Relaxed surfaces of B3As3P8O32Li24 (P321)

Miller indices refer to the conventional cell with roughly a = 6.0 Å, c = 24.2 Å. A slab's termination, or an adsorbate's site, needn't be the most stable one. Unless it was free, the lattice is the bulk crystal's, which may come from another functional.

A (0001) slab (3 As, 3 B, 24 Li, 32 O and 8 P atoms), relaxed in r2SCAN+rVV10 with the first 42 atoms held:
70
Lattice="5.9673 0 0 -2.9836 5.1678 0 0 0 35.2626" pbc="T T F"
Li 1.561 0.901 11.91
Li 4.406 0.901 11.91
Li 2.984 3.366 11.91
O 0 1.991 11.968
O -1.26 4.173 11.968
O 1.26 4.172 11.968
P 0 3.445 12.485
O 2.984 1.723 12.825
O 0 3.445 14.026
P 2.984 1.723 14.366
O 1.724 0.996 14.884
O 4.243 0.996 14.884
Li 0 1.804 14.942
O 2.984 3.177 14.884
Li -1.421 4.266 14.942
Li 1.421 4.266 14.942
Li 1.562 0.902 16.899
Li 4.405 0.902 16.899
Li 2.984 3.364 16.899
O 0 1.991 16.956
O -1.259 4.172 16.956
O 1.259 4.172 16.956
P 0 3.445 17.474
O 2.984 1.723 17.814
O 0 3.445 19.016
P 2.984 1.723 19.355
O 1.724 0.995 19.872
O 4.243 0.996 19.872
Li 0 1.802 19.93
O 2.983 3.177 19.872
Li -1.423 4.266 19.93
Li 1.423 4.267 19.93
Li 1.572 0.907 21.887
Li 4.396 0.908 21.887
Li 2.983 3.353 21.887
O 0.001 1.99 21.953
O -1.261 4.172 21.953
O 1.26 4.173 21.953
P 0 3.445 22.465
O 2.984 1.723 22.779
O 0 3.445 24.009
P 2.984 1.723 24.335
O 0 1.977 7.015
O -1.271 4.179 7.015
O 1.271 4.179 7.015
Li 1.48 0.855 7.114
Li 4.487 0.854 7.114
Li 2.984 3.459 7.114
P 0 3.445 7.489
O 2.984 1.723 7.835
O 0 3.445 9.048
P 2.984 1.723 9.378
O 1.723 0.995 9.89
O 4.244 0.994 9.89
O 2.984 3.178 9.89
Li 0 1.818 9.951
Li -1.409 4.259 9.951
Li 1.409 4.258 9.951
Li 0.006 1.716 24.742
Li -1.501 4.305 24.742
Li 1.495 4.316 24.742
O 1.718 0.981 24.812
O 4.259 0.997 24.812
O 2.974 3.19 24.812
B -0.991 1.725 28.213
As 0.992 1.725 28.221
As -1.986 3.446 28.221
B 1.986 3.447 28.213
B -0.995 5.164 28.213
As 0.994 5.164 28.221

A (0001) slab (3 As, 3 B, 24 Li, 32 O and 8 P atoms), relaxed in r2SCAN+rVV10:
70
Lattice="5.9673 0 0 -2.9836 5.1678 0 0 0 36.7276" pbc="T T F"
O 0 1.978 7.11
O -1.271 4.179 7.11
O 1.271 4.179 7.11
Li 1.48 0.855 7.207
Li 4.487 0.854 7.207
Li 2.984 3.459 7.207
P 0 3.445 7.584
O 2.984 1.723 7.925
O 0 3.445 9.143
P 2.984 1.723 9.468
O 1.722 0.994 9.978
O 4.245 0.995 9.978
Li 0 1.816 10.043
O 2.983 3.179 9.978
Li -1.411 4.259 10.043
Li 1.41 4.26 10.043
Li 1.569 0.905 12
Li 4.399 0.906 12
Li 2.983 3.356 12
O 0.001 1.989 12.067
O -1.261 4.173 12.067
O 1.26 4.174 12.067
P 0 3.445 12.579
O 2.984 1.723 12.888
O 0 3.445 14.123
P 2.984 1.723 14.445
Li 0.006 1.714 14.85
Li -1.502 4.305 14.85
Li 1.496 4.316 14.85
O 1.717 0.981 14.92
O 4.259 0.997 14.92
O 2.975 3.19 14.92
B 1.989 0 18.364
As 3.977 0 18.364
B -0.994 1.722 18.364
As 0.995 1.724 18.364
As -1.988 3.444 18.364
B 1.989 3.445 18.364
O -0.009 1.978 21.807
O -1.266 4.187 21.807
O 1.275 4.171 21.807
Li 1.481 0.862 21.878
Li 4.48 0.852 21.878
Li 2.99 3.454 21.878
P 0 3.445 22.283
O 2.984 1.723 22.604
O 0 3.445 23.84
P 2.984 1.723 24.149
O 1.723 0.995 24.66
O 4.244 0.994 24.66
Li -0.001 1.811 24.728
O 2.984 3.178 24.66
Li -1.415 4.263 24.728
Li 1.415 4.262 24.728
Li 1.573 0.908 26.685
Li 4.394 0.908 26.685
O 0 1.989 26.749
Li 2.984 3.351 26.685
O -1.261 4.174 26.749
O 1.262 4.173 26.749
P 0 3.445 27.259
O 2.984 1.723 27.584
O 0 3.445 28.803
P 2.984 1.723 29.144
Li 0 1.709 29.521
Li -1.504 4.313 29.521
Li 1.504 4.313 29.521
O 1.713 0.989 29.617
O 4.255 0.989 29.617
O 2.984 3.19 29.617
